Relaxed structures: R-3m LiPb(10-11) on P21/c Pd7Se2(001)

5 cells of LiPb(10-11) on 2 of Pd7Se2(001), with [2-1-1-3] along [1-10]; the film is strained by −0.1% and −3.6% in the plane and +2.8% along its normal. The learned potential PET-MAD placed the film on the substrate, for up to three pairs of terminations. DFT then relaxed up to 6 Å on each side of the interface, with the rest of the substrate held and the rest of the film rigid, and the same atoms of each slab alone.

The interface (20 Li, 20 Pb, 42 Pd and 12 Se atoms), relaxed in r2SCAN+rVV10:
94
Lattice="5.3641 5.5676 0 -5.3641 5.5676 0 0 0 40.32" pbc="T T F"
Se -1.021 6.302 6.718
Se 4.343 6.302 6.718
Pd 0.04 2.848 7.434
Pd 0.04 8.415 7.434
Pd -2.639 7.616 7.914
Pd 2.725 7.616 7.914
Pd -4.539 5.574 8.095
Pd 0.826 5.574 8.095
Pd -1.811 4.781 8.58
Pd 3.553 4.781 8.58
Se 1.523 3.588 9.405
Se 1.523 9.156 9.405
Pd -0.546 1.934 9.867
Pd -0.546 7.502 9.867
Pd -3.227 6.509 10.364
Pd 2.137 6.509 10.364
Pd -0.067 4.821 10.87
Pd -0.067 10.389 10.87
Pd -2.398 3.422 11.465
Pd 2.966 3.422 11.465
Se -1.459 6.56 12.054
Se 3.905 6.56 12.054
Pd 0.531 2.441 12.314
Pd 0.531 8.008 12.314
Pd -3.524 5.489 12.866
Pd 1.84 5.489 12.866
Pd -0.842 4.734 13.667
Pd 4.522 4.734 13.667
Pd -2.151 7.783 14.219
Pd 3.213 7.783 14.219
Se 1.223 3.664 14.479
Se 1.223 9.232 14.479
Pd 0.421 6.832 14.987
Pd 0.363 1.238 15.075
Pd -2.729 5.265 15.658
Pd 2.606 5.275 15.657
Pd -0.441 3.775 16.185
Pd -0.489 9.259 16.203
Se -1.177 6.819 16.822
Pd 2.166 2.64 16.858
Se 4.187 6.586 16.966
Pd 2.255 8.172 16.991
Pd -4.495 5.491 17.783
Pd 0.824 5.765 17.879
Pd -1.778 4.946 18.358
Pd -0.134 2.542 18.533
Pd 3.325 4.837 18.451
Pd -0.354 8.226 18.727
Se 1.832 9.159 19.303
Pd -2.956 7.178 19.437
Se 1.346 4.034 19.732
Pd 3.215 7.122 20.139
Pd -0.075 10.657 20.394
Pd -0.472 6.23 20.536
Li -1.214 3.881 20.633
Li -1.766 8.689 20.902
Li 0.337 1.897 21.026
Li 0.995 8.37 21.401
Li 2.1 5.444 21.544
Pb -2.917 5.88 21.941
Pb -1.958 2.129 22.927
Pb -0.783 10.211 23.071
Pb 0.087 6.511 23.25
Pb 1.389 3.314 23.391
Li -1.097 4.357 24.755
Li 1.31 8.931 24.761
Li 0.264 1.056 24.86
Li 2.422 5.626 24.876
Li -1.923 7.662 24.92
Pb -1.935 2.181 26.628
Pb 1.283 3.295 26.628
Pb -3.008 5.522 26.628
Pb 0.21 6.635 26.628
Pb -0.863 9.976 26.628
Li 0.207 1.062 28.437
Li -0.866 4.402 28.437
Li 2.353 5.516 28.437
Li -1.938 7.743 28.437
Li 1.28 8.856 28.437
Pb -1.942 2.175 30.208
Pb 1.276 3.289 30.208
Pb -3.015 5.516 30.208
Pb 0.203 6.629 30.208
Pb -0.869 9.97 30.208
Li 0.204 1.065 31.839
Li -0.869 4.406 31.839
Li 2.35 5.519 31.839
Li -1.942 7.746 31.839
Li 1.277 8.86 31.839
Pb -1.947 2.18 33.621
Pb 1.272 3.293 33.621
Pb -3.02 5.52 33.621
Pb 0.199 6.634 33.621
Pb -0.874 9.974 33.621

The strained slab of R-3m LiPb(10-11) alone (20 Li and 20 Pb atoms), relaxed in r2SCAN+rVV10:
40
Lattice="5.3641 5.5676 0 -5.3641 5.5676 0 0 0 25.6" pbc="T T F"
Li 0.13 1.094 6.926
Li -0.942 4.434 6.926
Li 2.276 5.548 6.926
Li -2.015 7.775 6.926
Li 1.203 8.888 6.926
Pb -2.015 2.207 8.462
Pb 1.203 3.321 8.462
Pb -3.088 5.548 8.462
Pb 0.13 6.661 8.462
Pb -0.942 10.002 8.462
Li 0.13 1.092 10.137
Li -0.943 4.433 10.137
Li 2.276 5.546 10.137
Li -2.016 7.773 10.137
Li 1.203 8.887 10.137
Pb -2.018 2.202 11.878
Pb 1.201 3.316 11.878
Pb -3.091 5.543 11.878
Pb 0.128 6.656 11.878
Pb -0.945 9.997 11.878
Li 0.125 1.083 13.687
Li -0.948 4.423 13.687
Li 2.271 5.537 13.687
Li -2.021 7.764 13.687
Li 1.198 8.877 13.687
Pb -2.025 2.196 15.458
Pb 1.194 3.31 15.458
Pb -3.098 5.537 15.458
Pb 0.121 6.65 15.458
Pb -0.952 9.991 15.458
Li 0.122 1.087 17.088
Li -0.951 4.427 17.088
Li 2.267 5.541 17.088
Li -2.024 7.768 17.088
Li 1.194 8.881 17.088
Pb -2.029 2.201 18.87
Pb 1.189 3.314 18.87
Pb -3.102 5.541 18.87
Pb 0.116 6.655 18.87
Pb -0.957 9.995 18.87

The interface (20 Li, 20 Pb, 42 Pd and 12 Se atoms), relaxed in r2SCAN+rVV10:
94
Lattice="5.3641 5.5676 0 -5.3641 5.5676 0 0 0 40.96" pbc="T T F"
Se -1.021 6.302 6.763
Se 4.343 6.302 6.763
Pd 0.04 2.848 7.48
Pd 0.04 8.415 7.48
Pd -2.639 7.616 7.959
Pd 2.725 7.616 7.959
Pd -4.539 5.574 8.141
Pd 0.826 5.574 8.141
Pd -1.811 4.781 8.625
Pd 3.553 4.781 8.625
Se 1.523 3.588 9.451
Se 1.523 9.156 9.451
Pd -0.546 1.934 9.913
Pd -0.546 7.502 9.913
Pd -3.227 6.509 10.409
Pd 2.137 6.509 10.409
Pd -0.067 4.821 10.916
Pd -0.067 10.389 10.916
Pd -2.398 3.422 11.511
Pd 2.966 3.422 11.511
Se -1.459 6.56 12.1
Se 3.905 6.56 12.1
Pd 0.531 2.441 12.36
Pd 0.531 8.008 12.36
Pd -3.524 5.489 12.912
Pd 1.84 5.489 12.912
Pd -0.842 4.734 13.713
Pd 4.522 4.734 13.713
Pd -2.151 7.783 14.264
Pd 3.213 7.783 14.264
Se 1.223 3.664 14.524
Se 1.223 9.232 14.524
Pd 0.467 6.819 14.982
Pd 0.358 1.279 15.085
Pd 2.71 5.243 15.671
Pd -2.748 5.306 15.722
Pd -0.54 3.664 16.334
Pd -0.364 9.308 16.39
Se -1.193 6.924 16.726
Pd 2.18 8.275 16.864
Pd 2.151 2.718 16.987
Se 4.103 6.674 16.974
Pd 0.922 5.64 17.689
Pd -4.503 5.835 17.889
Pd 3.575 4.678 18.518
Pd -1.786 5.372 18.525
Se 0.481 3.457 18.758
Pd -0.248 7.897 18.912
Se -3.639 3.823 19.09
Pd 2.684 7.134 19.281
Pd -2.96 7.639 19.76
Pd -0.206 0.99 20.395
Pd 1.619 4.888 20.525
Pd -1.255 3.756 20.745
Pb -1.173 9.6 21.15
Pb -0.469 6.459 21.311
Pb -3.418 5.332 21.694
Pb 2.853 7.157 21.984
Pb 0.903 2.817 22.184
Li -1.425 4.064 23.588
Li 0.644 8.435 23.6
Li -0.298 0.465 23.662
Li 1.862 5.081 23.664
Li -2.282 7.317 23.777
Pb -3.512 5.057 25.423
Pb 2.924 7.32 25.421
Pb 0.769 2.836 25.49
Pb -0.258 6.176 25.452
Pb -1.374 9.523 25.463
Li -0.288 0.612 27.087
Li -1.36 3.952 27.087
Li 1.858 5.066 27.087
Li -2.433 7.293 27.087
Li 0.785 8.406 27.087
Pb 0.782 2.833 28.896
Pb -3.509 5.06 28.896
Pb -0.291 6.173 28.896
Pb 2.928 7.287 28.896
Pb -1.363 9.514 28.896
Li -0.286 0.609 30.709
Li -1.359 3.949 30.709
Li 1.859 5.062 30.709
Li -2.432 7.29 30.709
Li 0.787 8.403 30.709
Pb 0.782 2.833 32.515
Pb -3.509 5.06 32.515
Pb -0.291 6.174 32.515
Pb 2.928 7.287 32.515
Pb -1.363 9.514 32.515
Li -0.291 0.605 34.072
Li -1.364 3.946 34.072
Li 1.854 5.059 34.072
Li -2.437 7.286 34.072
Li 0.782 8.4 34.072

The strained slab of R-3m LiPb(10-11) alone (20 Li and 20 Pb atoms), relaxed in r2SCAN+rVV10:
40
Lattice="5.3641 5.5676 0 -5.3641 5.5676 0 0 0 25.6" pbc="T T F"
Pb 0.802 2.836 6.886
Pb -3.489 5.063 6.886
Pb -0.271 6.176 6.886
Pb 2.948 7.29 6.886
Pb -1.343 9.517 6.886
Li -0.27 0.609 8.61
Li -1.343 3.95 8.61
Li 1.876 5.063 8.61
Li -2.416 7.29 8.61
Li 0.803 8.404 8.61
Pb 0.803 2.836 10.191
Pb -3.488 5.063 10.191
Pb -0.269 6.177 10.191
Pb 2.949 7.29 10.191
Pb -1.342 9.517 10.191
Li -0.268 0.609 11.911
Li -1.341 3.949 11.911
Li 1.877 5.062 11.911
Li -2.414 7.29 11.911
Li 0.805 8.403 11.911
Pb 0.802 2.829 13.72
Pb -3.49 5.056 13.72
Pb -0.271 6.17 13.72
Pb 2.947 7.283 13.72
Pb -1.344 9.511 13.72
Li -0.267 0.605 15.533
Li -1.339 3.946 15.533
Li 1.879 5.059 15.533
Li -2.412 7.286 15.533
Li 0.806 8.4 15.533
Pb 0.802 2.83 17.34
Pb -3.489 5.057 17.34
Pb -0.271 6.171 17.34
Pb 2.947 7.284 17.34
Pb -1.344 9.511 17.34
Li -0.272 0.602 18.896
Li -1.345 3.942 18.896
Li 1.874 5.056 18.896
Li -2.417 7.283 18.896
Li 0.801 8.396 18.896

The interface (20 Li, 20 Pb, 42 Pd and 12 Se atoms), relaxed in r2SCAN+rVV10:
94
Lattice="5.3641 5.5676 0 -5.3641 5.5676 0 0 0 40.32" pbc="T T F"
Se -0.926 6.449 6.847
Se 4.438 6.449 6.847
Pd -2.483 4.628 7.069
Pd 2.882 4.628 7.069
Pd -0.112 3.014 7.8
Pd -0.112 8.582 7.8
Pd -2.719 7.511 8.153
Pd 2.645 7.511 8.153
Pd -4.77 5.582 8.534
Pd 0.594 5.582 8.534
Pd -1.901 4.618 9.578
Pd 3.463 4.618 9.578
Se 1.393 3.397 9.786
Se 1.393 8.965 9.786
Pd -0.662 1.877 10.242
Pd -0.662 7.444 10.242
Pd -3.321 6.651 10.77
Pd 2.043 6.651 10.77
Pd 0.065 4.825 11.363
Pd 0.065 10.393 11.363
Pd -2.249 3.37 12.05
Pd 3.115 3.37 12.05
Se -1.459 6.56 12.5
Se 3.905 6.56 12.5
Pd 0.531 2.441 12.759
Pd 0.531 8.008 12.759
Pd -3.524 5.489 13.311
Pd 1.84 5.489 13.311
Pd -0.842 4.734 14.112
Pd 4.522 4.734 14.112
Pd -2.151 7.783 14.664
Pd 3.213 7.783 14.664
Se 1.236 3.635 14.855
Se 1.24 9.221 14.9
Pd 0.445 1.243 15.408
Pd 0.411 6.82 15.422
Pd 2.641 5.216 16.065
Pd -2.668 5.258 16.068
Pd -0.395 3.64 16.678
Pd -0.479 9.219 16.674
Se 4.11 6.808 17.187
Se -1.209 6.808 17.285
Pd 2.129 8.268 17.379
Pd 2.175 2.68 17.478
Pd -4.516 5.67 18.056
Pd 0.844 5.735 18.105
Pd -1.761 4.82 18.788
Pd 3.515 5.026 18.847
Pd -0.376 2.392 19.227
Pd -0.361 8.214 19.248
Se 1.466 3.913 19.669
Se -3.824 4.095 19.838
Pd -2.849 7.039 20.035
Pd 2.338 7.299 19.986
Li -0.131 0.204 20.618
Li -0.179 5.973 20.566
Li -1.622 3.463 21.246
Li 2.515 5.313 21.537
Li 1.023 2.597 21.704
Pb -1.365 8.599 21.889
Pb -2.879 5.768 22.677
Pb 1.501 7.709 22.755
Pb -0.8 1.153 23.259
Pb 0.234 4.691 23.3
Li 0.31 9.906 24.516
Li 1.542 2.363 24.656
Li -2 3.526 24.658
Li -0.845 6.975 24.684
Li 2.498 5.527 24.76
Pb -0.769 1.216 26.464
Pb 0.304 4.557 26.464
Pb -2.914 5.67 26.464
Pb 1.377 7.897 26.464
Pb -1.842 9.011 26.464
Li 1.38 2.324 28.273
Li -1.839 3.437 28.273
Li 2.453 5.664 28.273
Li -0.766 6.778 28.273
Li 0.307 10.118 28.273
Pb -0.762 1.21 30.043
Pb 0.311 4.55 30.043
Pb -2.908 5.664 30.043
Pb 1.384 7.891 30.043
Pb -1.835 9.004 30.043
Li 1.383 2.327 31.674
Li -1.835 3.441 31.674
Li 2.456 5.668 31.674
Li -0.762 6.781 31.674
Li 0.31 10.122 31.674
Pb -0.757 1.215 33.456
Pb 0.316 4.555 33.456
Pb -2.903 5.669 33.456
Pb 1.388 7.896 33.456
Pb -1.83 9.009 33.456
